Relaxed structures: CuGa4AlTe8

In CuGa4AlTe8, every Ga atom was replaced by Sc, V, Fe or In. Each began in the structure of CuGa4AlTe8, and the atoms and the lattice relaxed within its symmetry.

CuGa4AlTe8 (P-42m), relaxed in PBEsol (VASP):
{"group": "P-42m", "cell": {"a": 5.893, "c": 11.837}, "sites": [["Al", "1b", 0.5, 0.5, 0.5], ["Cu", "1a", 0, 0, 0], ["Ga", "4m", 0, 0.5, 0.2428], ["Te", "4n", 0.2281, 0.2281, 0.3851], ["Te", "4n", 0.2636, 0.2636, 0.8903]]}

CuIn4AlTe8 (P-42m), relaxed in PBEsol (VASP):
{"group": "P-42m", "cell": {"a": 6.179, "c": 12.073}, "sites": [["Al", "1b", 0.5, 0.5, 0.5], ["Cu", "1a", 0, 0, 0], ["In", "4m", 0, 0.5, 0.2429], ["Te", "4n", 0.2344, 0.2344, 0.3946], ["Te", "4n", 0.2588, 0.2588, 0.8989]]}

CuIn4AlTe8 (P-42m), held on the lattice of CuGa4AlTe8, relaxed in PBEsol (VASP):
{"group": "P-42m", "cell": {"a": 5.894, "c": 11.833}, "sites": [["Al", "1b", 0.5, 0.5, 0.5], ["Cu", "1a", 0, 0, 0], ["In", "4m", 0, 0.5, 0.2428], ["Te", "4n", 0.2224, 0.2224, 0.3981], ["Te", "4n", 0.2712, 0.2712, 0.9041]]}
